Relaxed structures from a DFT study of an O vacancy near the interface of amorphous HfO2 on amorphous SiO2

They can include metastable forms and reference structures, such as a clean host or a free molecule. Learned potentials proposed many of the starting structures, and made any amorphous part.

A reaction's end (H2Hf40O149Si35), relaxed in HSE06:
226
Lattice="11 0 0 0 11 0 0 0 24.3671" pbc="T T T"
O 7.011 3.714 0.059
Hf 8.032 7.371 0.134
Si 7.969 2.402 0.173
Hf 3.313 10.78 0.218
O 0.778 8.766 0.52
O 1.191 3.285 0.551
O 7.012 1.287 0.923
Hf 4.33 7.62 0.898
O 9.287 2.838 1.055
Hf 10.594 4.647 1.13
O 6.243 8.022 1.214
O 1.651 0.273 1.272
Hf 10.823 10.419 1.347
O 9.027 8.74 1.377
O 8.724 5.859 1.488
Hf 7.261 10.106 1.469
O 9.017 0.168 1.947
O 3.991 0.914 1.859
O 3.436 9.293 1.876
Hf 2.232 2.121 2.051
O 0.666 5.885 2.269
O 4.178 3.404 2.529
O 3.46 6.726 2.482
Hf 5.654 1.977 2.696
O 0.175 1.45 2.869
O 5.836 10.813 2.922
O 7.378 3.037 2.965
O 0.206 9.14 2.958
Hf 9.248 1.906 3.066
O 9.827 4.143 3.201
Hf 7.911 4.987 3.211
Hf 1.65 7.658 3.212
O 7.547 9.156 3.282
O 1.551 3.488 3.404
Hf 9.341 8.298 3.374
Hf 3.729 10.48 3.49
Hf 4.011 5.104 3.692
O 5.989 5.519 3.652
O 2.554 1.037 3.901
O 8.183 0.616 4.322
Hf 0.408 5.01 4.298
O 8.359 6.691 4.31
O 10.939 7.131 4.374
O 2.728 8.8 4.474
O 5.345 1.707 4.626
O 2.203 6.004 4.594
Hf 6.683 10.109 4.834
Hf 1.14 2.008 4.973
O 10.017 2.338 5.141
O 4.694 10.17 5.196
O 3.881 3.913 5.347
O 9.297 9.11 5.269
O 7.669 4.446 5.423
O 6.167 8.186 5.447
O 0.306 0.182 5.588
O 4.483 6.316 5.576
Hf 6.552 6.243 5.682
O 1.264 3.898 5.818
Hf 9.219 0.378 6.026
O 10.193 5.324 5.964
Hf 4.125 8.379 6.136
Hf 9.847 7.325 6.165
Hf 4.455 2.212 6.338
Hf 9.121 3.645 6.537
O 2.434 1.657 6.605
Hf 2.737 5.169 6.607
O 7.33 10.678 6.664
O 8.101 6.782 7.041
O 8.393 1.863 7.112
Hf 0.878 10.09 7.109
O 0.439 8.062 7.159
O 2.808 9.698 7.335
O 4.901 0.569 7.529
O 3.168 7.014 7.494
O 5.915 2.886 7.596
O 9.882 10.359 7.676
O 5.095 8.746 7.874
O 3.407 3.688 7.959
O 1.194 5.558 8.016
O 5.822 5.734 8.037
O 0.06 3.032 8.076
Hf 6.791 0.991 8.205
O 8.884 4.296 8.425
Hf 1.861 2.233 8.524
O 0.975 0.412 8.608
Hf 7.763 5.985 8.896
Hf 1.669 7.439 8.854
Hf 4.077 10.325 8.949
Hf 5.114 3.982 9.259
Hf 10.856 4.641 9.293
Hf 4.902 7.339 9.293
O 3.35 1.232 9.539
O 6.162 10.44 9.549
O 8.471 1.183 9.598
O 9.675 6.425 9.559
Hf 10.155 10.911 9.621
O 6.928 7.598 9.655
O 3.226 8.489 9.678
O 0.429 8.913 9.677
O 3.842 5.751 9.945
O 5.985 2.187 10.054
O 6.899 4.599 10.173
O 1.404 3.553 10.321
O 9.065 9.414 10.378
O 1.103 6.258 10.488
Hf 7.977 2.873 10.619
O 9.827 3.705 10.931
Hf 10.261 7.797 10.913
Hf 7.132 9.277 10.907
O 10.936 0.971 11.04
O 4.011 3.608 11.024
O 5.23 8.244 11.29
O 4.039 10.524 11.284
Hf 4.215 1.626 11.412
Hf 2.606 5.062 11.45
Hf 0.283 2.635 11.931
O 8.408 7.626 11.996
Si 4.309 9.23 12.225
O 7.397 10.692 12.241
O 2.399 1.879 12.354
O 7.905 2.259 12.435
O 0.182 7.648 12.604
O 5.484 1.444 12.886
O 1.018 4.353 13.027
O 3.444 5.887 13.035
O 2.982 8.676 12.97
Si 7.032 1.032 13.067
H 9.72 10.278 13.239
O 5.348 9.572 13.443
H 10.251 10.728 13.5
Si 8.128 7.42 13.592
Si 1.876 1.399 13.842
O 0.345 1.862 13.779
O 7.839 5.86 13.997
O 2.009 10.826 13.966
Si 10.975 7.576 14.189
O 9.658 4.087 14.318
Si 6.264 8.533 14.308
Si 2.338 9.314 14.326
Si 4.265 5.99 14.411
Si 0.233 4.554 14.477
O 5.31 7.23 14.49
O 9.415 7.918 14.469
O 7.419 0.852 14.622
O 4.997 4.552 14.602
O 0.327 6.129 14.77
O 2.811 2.136 14.908
O 0.995 8.62 14.855
Si 8.4 4.793 15.082
O 3.398 9.28 15.539
O 6.938 9.41 15.518
O 7.206 3.847 15.674
O 0.729 3.863 15.847
O 3.423 6.224 15.796
Si 7.634 10.856 15.852
Si 5.599 3.889 15.955
O 4.962 2.429 16.287
O 9.199 10.91 16.3
Si 3.412 1.976 16.394
O 9.043 5.535 16.366
O 3.093 0.49 16.903
O 0.319 1.428 16.878
Si 3.37 9.919 17.017
Si 0.921 2.932 17.144
O 6.867 0.348 17.183
O 5.09 4.803 17.215
Si 4.198 6.169 17.225
O 2.523 2.898 17.389
Si 10.017 0.662 17.482
O 5.304 7.327 17.472
O 4.784 9.836 17.704
Si 8.921 5.748 17.949
O 2.38 9.052 17.948
Si 6.156 10.383 18.243
O 9.175 1.819 18.267
O 7.614 6.562 18.283
O 3.103 6.458 18.385
O 0.199 3.464 18.5
O 10.191 6.573 18.491
Si 6.423 7.529 18.622
O 6.993 9.042 18.595
O 10.387 10.581 18.63
O 8.746 4.346 18.714
Si 2.596 7.87 19.04
Si 9.712 3.123 19.067
O 5.914 0.234 19.575
O 1.203 7.61 19.741
Si 10.663 7.24 19.874
O 5.878 7.124 20.094
Si 9.878 10.208 20.121
O 3.625 8.393 20.192
O 9.862 8.602 20.242
O 8.399 10.771 20.435
Si 7.002 0.523 20.71
O 9.661 2.914 20.684
O 7.198 2.109 20.787
O 10.473 6.178 21.089
Si 4.697 7.58 21.095
O 10.887 10.905 21.182
Si 8.338 2.883 21.622
O 3.908 6.315 21.715
O 7.78 4.348 21.99
O 6.346 0.012 22.083
O 5.383 8.535 22.235
Si 0.434 0.362 22.618
O 1.005 1.895 22.567
Si 10.657 6.604 22.643
O 1.019 7.541 22.602
O 5.18 4.253 22.653
O 2.584 4.139 22.776
Si 3.86 5.171 22.872
O 1.736 10.314 22.934
O 8.52 2.081 23.035
Si 6.126 9.743 23.016
Si 6.666 4.653 23.133
O 9.407 7.458 23.131
Si 1.964 2.827 23.5
Si 1.584 8.712 23.521
O 6.759 6.18 23.555
O 10.779 5.367 23.688
O 10.461 0.087 23.843
O 7.495 9.343 23.78
O 3.173 8.642 23.852
O 3.085 1.823 24.108
O 3.918 5.941 24.282
O 5.265 10.26 24.306

A reaction's end (H2Hf40O149Si35), relaxed in HSE06:
226
Lattice="11 0 0 0 11 0 0 0 24.3671" pbc="T T T"
O 7.027 3.615 0.095
Hf 7.979 7.355 0.143
Si 8.037 2.333 0.166
Hf 3.227 10.732 0.281
O 0.787 8.598 0.488
O 1.111 3.289 0.562
O 7.106 1.179 0.906
Hf 4.296 7.575 0.929
O 9.334 2.794 1.058
Hf 10.562 4.692 1.109
O 6.207 8.053 1.249
Hf 10.788 10.189 1.243
O 8.679 5.75 1.343
O 1.489 0.253 1.367
O 9.022 8.665 1.455
Hf 7.366 10.085 1.552
O 3.937 0.85 1.89
O 3.429 9.284 1.871
O 9.178 0.167 2.03
Hf 2.243 2.179 2.085
O 0.532 5.982 2.31
O 4.256 3.292 2.387
O 3.378 6.713 2.494
Hf 5.692 1.895 2.636
O 7.428 2.917 2.933
O 5.851 10.777 2.89
Hf 7.807 4.913 3.04
O 0.208 9.086 3.002
O 0.326 1.847 3.117
Hf 9.316 1.929 3.13
O 1.933 3.882 3.205
O 9.804 4.163 3.202
Hf 1.634 7.626 3.309
O 7.655 9.251 3.403
Hf 3.817 4.933 3.532
O 5.888 5.435 3.45
Hf 3.68 10.482 3.521
Hf 9.384 8.274 3.581
O 2.586 1.112 3.972
O 8.233 6.638 4.075
Hf 0.369 5.028 4.306
O 8.269 0.615 4.407
O 2.757 8.817 4.484
O 5.434 1.681 4.599
O 10.913 7.083 4.559
O 2.189 6.046 4.657
Hf 6.666 10.226 4.862
Hf 1.11 1.956 5.095
O 4.674 10.243 5.209
O 9.966 2.365 5.254
O 3.943 3.941 5.3
O 7.559 4.423 5.275
Hf 6.568 6.324 5.399
O 6.162 8.287 5.388
O 9.324 8.931 5.515
O 4.554 6.354 5.628
O 1.306 3.878 5.708
O 0.305 0.18 5.754
O 10.145 5.257 6.048
Hf 9.228 0.404 6.167
Hf 4.168 8.419 6.153
Hf 4.497 2.243 6.285
Hf 8.915 3.697 6.502
Hf 9.883 7.224 6.543
Hf 2.819 5.226 6.56
O 2.504 1.694 6.656
O 7.342 10.695 6.718
O 7.891 6.616 7.009
O 8.408 1.88 7.235
O 0.619 8.05 7.191
O 2.855 9.821 7.258
Hf 0.887 10.057 7.289
O 4.939 0.634 7.495
O 3.229 7.055 7.509
O 5.986 2.926 7.558
O 9.875 10.378 7.834
O 3.483 3.75 7.94
O 5.108 8.797 7.916
O 0.113 3.007 8.042
O 1.295 5.513 7.95
Hf 6.794 1.017 8.242
Hf 1.91 2.283 8.544
O 8.837 4.309 8.455
O 5.696 5.788 8.466
O 1.05 0.426 8.772
O 9.8 6.696 8.801
Hf 1.778 7.347 8.909
Hf 4.003 10.443 8.892
Hf 7.752 6.051 9.039
Hf 10.837 4.64 9.14
Hf 5.189 3.933 9.217
Hf 4.868 7.479 9.394
O 3.452 1.375 9.553
O 3.182 8.708 9.643
O 0.443 8.918 9.617
O 6.057 10.514 9.563
O 8.463 1.043 9.691
O 6.913 7.708 9.807
Hf 10.18 10.804 9.8
O 6.035 2.186 10.056
O 3.384 6.196 10.052
O 6.959 4.535 10.214
O 1.444 3.574 10.302
O 0.837 6.152 10.388
Hf 8.059 2.856 10.603
Hf 10.308 7.641 10.718
O 9.049 9.305 10.708
O 9.896 3.677 10.832
Hf 7.005 9.485 10.937
O 4.034 3.796 10.964
O 10.876 0.953 11.192
O 8.877 6.259 11.277
O 5.135 8.483 11.403
O 3.94 10.731 11.43
Hf 4.225 1.774 11.459
Hf 2.555 5.14 11.498
Hf 0.324 2.687 11.901
O 7.194 10.935 12.214
H 6.854 6.926 12.307
Si 4.145 9.418 12.339
O 2.411 2.002 12.4
O 0.351 7.594 12.362
O 7.965 2.409 12.472
Si 8.162 6.479 12.74
O 5.476 1.758 12.966
O 0.992 4.446 13.046
O 3.573 5.925 13.04
H 7.167 8.704 13.013
O 2.8 8.764 12.976
Si 7.003 1.262 13.104
O 9.14 7.525 13.585
O 5.05 9.763 13.675
O 0.349 2.03 13.804
O 7.83 5.291 13.765
Si 10.776 7.516 13.847
Si 1.846 1.491 13.877
O 1.869 10.913 13.972
Si 6.231 8.764 14.151
O 5.613 7.276 14.343
Si 2.005 9.361 14.282
Si 4.472 6.068 14.367
Si 0.267 4.592 14.541
O 7.444 0.953 14.62
O 9.755 3.962 14.635
O 5.145 4.611 14.64
O 0.529 8.753 14.58
O 0.152 6.203 14.687
O 2.816 2.152 14.956
Si 8.393 4.664 15.147
O 7.195 9.398 15.291
O 2.922 9.2 15.595
O 3.658 6.387 15.748
O 7.241 3.74 15.828
Si 7.766 10.873 15.752
O 0.936 4.068 15.919
Si 5.627 3.857 15.999
O 9.332 10.971 16.172
O 4.988 2.391 16.279
O 8.786 5.768 16.281
Si 3.437 1.966 16.43
O 0.384 1.553 16.788
O 3.116 0.483 16.938
Si 3.316 9.899 16.986
O 6.993 0.221 17.112
Si 1.009 3.026 17.161
O 5.053 4.74 17.247
Si 4.308 6.186 17.222
O 4.871 9.754 17.316
Si 10.113 0.727 17.383
O 2.598 2.903 17.45
O 5.513 7.215 17.512
Si 8.955 5.811 17.888
O 2.481 9.148 18.135
Si 6.132 10.32 18.112
O 9.229 1.833 18.185
O 3.192 6.529 18.339
O 10.323 6.524 18.366
O 0.249 3.48 18.523
O 8.796 4.337 18.5
O 10.51 10.64 18.519
O 7.816 6.646 18.591
O 6.912 9.03 18.686
Si 6.496 7.479 18.757
Si 9.727 3.141 18.999
Si 2.66 7.869 19.106
O 5.87 0.251 19.399
O 1.256 7.524 19.744
Si 10.694 7.219 19.782
Si 9.926 10.226 19.979
O 9.914 8.617 20.052
O 5.877 7.03 20.178
O 8.435 10.801 20.204
O 3.663 8.336 20.3
Si 6.996 0.454 20.543
O 9.582 2.955 20.612
O 7.16 2.035 20.765
O 10.383 6.207 21.02
O 10.885 10.877 21.12
Si 4.714 7.489 21.197
Si 8.287 2.84 21.587
O 3.899 6.222 21.778
O 6.414 10.805 21.88
O 7.697 4.283 21.996
O 5.419 8.401 22.35
O 0.954 7.535 22.512
Si 0.389 0.282 22.591
O 0.942 1.823 22.605
Si 10.583 6.607 22.585
O 2.539 4.067 22.801
O 5.139 4.156 22.756
Si 3.822 5.084 22.942
O 1.7 10.25 22.947
O 8.546 2.051 23.002
Si 6.098 9.73 23.002
O 9.332 7.456 23.106
Si 6.634 4.572 23.192
Si 1.878 2.781 23.541
Si 1.585 8.626 23.478
O 10.753 5.383 23.64
O 6.719 6.099 23.628
O 3.156 8.554 23.849
O 10.383 10.924 23.77
O 7.436 9.38 23.865
O 5.112 10.388 24.099
O 2.977 1.797 24.213
O 3.872 5.865 24.347

A reaction's end (Hf40O149Si35), relaxed in HSE06:
224
Lattice="11 0 0 0 11 0 0 0 24.3671" pbc="T T T"
O 7.018 3.711 0.058
Hf 8.038 7.367 0.135
Si 7.976 2.398 0.171
Hf 3.322 10.778 0.215
O 0.786 8.765 0.523
O 1.2 3.283 0.551
O 7.018 1.283 0.921
Hf 4.336 7.617 0.897
O 9.293 2.833 1.056
Hf 10.599 4.642 1.129
O 6.248 8.018 1.214
O 1.66 0.271 1.269
O 9.032 8.736 1.378
Hf 10.831 10.421 1.353
O 8.73 5.854 1.489
Hf 7.266 10.101 1.468
O 9.019 0.163 1.947
O 3.998 0.91 1.858
O 3.445 9.29 1.873
Hf 2.239 2.116 2.051
O 0.672 5.877 2.269
O 4.181 3.4 2.529
O 3.464 6.721 2.48
Hf 5.659 1.972 2.695
O 0.176 1.432 2.866
O 5.841 10.809 2.921
O 7.383 3.032 2.964
O 0.21 9.135 2.96
Hf 9.251 1.899 3.067
O 9.832 4.136 3.202
Hf 7.918 4.981 3.212
Hf 1.653 7.651 3.211
O 7.55 9.15 3.281
O 1.548 3.475 3.404
Hf 9.344 8.293 3.373
Hf 3.734 10.475 3.488
Hf 4.018 5.101 3.691
O 5.995 5.514 3.651
O 2.558 1.03 3.899
O 8.186 0.609 4.322
Hf 0.412 5.001 4.298
O 8.364 6.687 4.311
O 10.942 7.123 4.371
O 2.737 8.791 4.469
O 5.35 1.702 4.625
O 2.208 5.996 4.592
Hf 6.687 10.104 4.833
Hf 1.144 1.997 4.975
O 10.022 2.329 5.14
O 4.697 10.167 5.197
O 3.887 3.908 5.346
O 9.3 9.105 5.268
O 7.676 4.44 5.423
O 6.17 8.181 5.448
O 0.313 0.173 5.603
O 4.487 6.311 5.574
Hf 6.556 6.238 5.681
O 1.271 3.89 5.817
Hf 9.224 0.368 6.026
O 10.2 5.316 5.967
Hf 4.128 8.375 6.136
Hf 9.851 7.318 6.163
Hf 4.46 2.207 6.337
Hf 9.127 3.636 6.54
O 2.44 1.651 6.605
Hf 2.742 5.163 6.605
O 7.331 10.672 6.664
O 8.104 6.777 7.041
O 8.397 1.855 7.11
Hf 0.873 10.082 7.131
O 0.444 8.051 7.155
O 2.808 9.696 7.341
O 4.904 0.564 7.531
O 3.168 7.01 7.488
O 5.919 2.881 7.595
O 9.876 10.35 7.68
O 5.097 8.741 7.877
O 3.413 3.683 7.956
O 1.204 5.545 8.022
O 5.824 5.73 8.037
O 0.057 3.027 8.068
Hf 6.793 0.985 8.204
O 8.879 4.285 8.428
Hf 1.864 2.232 8.518
O 0.964 0.42 8.624
Hf 7.764 5.982 8.895
Hf 1.675 7.426 8.854
Hf 4.08 10.319 8.951
Hf 5.114 3.978 9.258
Hf 10.854 4.632 9.293
Hf 4.906 7.333 9.295
O 3.349 1.228 9.537
O 8.47 1.186 9.597
O 9.678 6.416 9.554
O 6.168 10.437 9.558
Hf 10.142 10.916 9.625
O 6.932 7.593 9.659
O 3.229 8.48 9.679
O 0.434 8.906 9.659
O 3.836 5.746 9.94
O 5.984 2.185 10.052
O 6.896 4.601 10.175
O 1.401 3.536 10.315
O 9.063 9.402 10.358
O 1.098 6.252 10.494
Hf 7.974 2.877 10.617
O 9.83 3.693 10.927
Hf 10.267 7.798 10.901
Hf 7.138 9.272 10.916
O 4.01 3.602 11.025
O 10.906 0.93 11.088
O 5.231 8.238 11.288
O 4.034 10.517 11.279
Hf 4.213 1.62 11.41
Hf 2.602 5.052 11.449
Hf 0.28 2.615 11.932
O 8.418 7.623 11.992
Si 4.312 9.226 12.221
O 7.447 10.688 12.247
O 2.392 1.866 12.352
O 7.905 2.265 12.434
O 0.193 7.715 12.595
O 5.496 1.422 12.869
O 1.017 4.346 13.013
O 3.442 5.886 13.026
O 2.993 8.672 12.979
Si 7.048 1.025 13.061
O 5.363 9.579 13.425
Si 8.141 7.439 13.592
Si 1.867 1.392 13.844
O 0.34 1.864 13.785
O 7.86 5.883 14.012
O 2.003 10.82 13.966
Si 10.98 7.601 14.177
O 9.655 4.081 14.307
Si 6.269 8.54 14.302
Si 2.348 9.314 14.333
Si 4.267 5.997 14.4
Si 0.228 4.555 14.459
O 5.313 7.237 14.475
O 9.425 7.966 14.458
O 7.426 0.856 14.62
O 5 4.559 14.594
O 0.306 6.136 14.726
O 2.811 2.132 14.901
O 1.013 8.613 14.872
Si 8.41 4.796 15.083
O 3.414 9.294 15.541
O 6.935 9.416 15.517
O 7.207 3.859 15.671
O 0.733 3.882 15.835
O 3.423 6.234 15.784
Si 7.638 10.86 15.85
Si 5.6 3.898 15.949
O 4.96 2.439 16.28
O 9.204 10.912 16.296
Si 3.411 1.984 16.39
O 9.069 5.519 16.369
O 3.092 0.5 16.907
O 0.318 1.443 16.868
Si 3.375 9.93 17.021
Si 0.919 2.948 17.132
O 6.874 0.353 17.182
O 5.089 4.814 17.206
Si 4.194 6.178 17.215
O 2.521 2.912 17.378
Si 10.02 0.672 17.475
O 5.294 7.341 17.467
O 4.786 9.851 17.712
Si 8.923 5.751 17.948
O 2.385 9.057 17.946
O 7.607 6.567 18.243
Si 6.163 10.391 18.244
O 9.176 1.829 18.257
O 3.097 6.46 18.374
O 0.194 3.48 18.486
O 10.185 6.583 18.494
Si 6.423 7.533 18.609
O 6.995 9.045 18.592
O 10.394 10.596 18.627
O 8.742 4.357 18.726
Si 2.599 7.872 19.035
Si 9.712 3.131 19.062
O 5.923 0.241 19.576
O 1.207 7.615 19.739
Si 10.666 7.247 19.875
O 5.887 7.12 20.083
Si 9.887 10.217 20.118
O 3.634 8.388 20.185
O 9.869 8.611 20.24
O 8.408 10.779 20.431
Si 7.01 0.527 20.711
O 9.669 2.913 20.68
O 7.204 2.114 20.791
O 10.477 6.183 21.089
Si 4.708 7.576 21.087
O 10.895 10.909 21.183
Si 8.349 2.884 21.622
O 3.919 6.311 21.709
O 7.793 4.349 21.992
O 6.356 0.011 22.083
O 5.393 8.533 22.225
Si 0.441 0.362 22.621
O 1.013 1.894 22.569
Si 10.663 6.602 22.644
O 1.025 7.538 22.605
O 5.19 4.25 22.651
O 2.593 4.136 22.774
Si 3.87 5.168 22.868
O 1.743 10.312 22.934
O 8.531 2.08 23.034
Si 6.135 9.739 23.012
Si 6.675 4.651 23.133
O 9.414 7.456 23.133
Si 1.973 2.825 23.5
Si 1.59 8.71 23.523
O 6.764 6.178 23.555
O 10.784 5.363 23.687
O 10.469 0.085 23.846
O 3.18 8.639 23.849
O 7.502 9.338 23.778
O 3.095 1.82 24.106
O 3.926 5.939 24.277
O 5.272 10.255 24.302
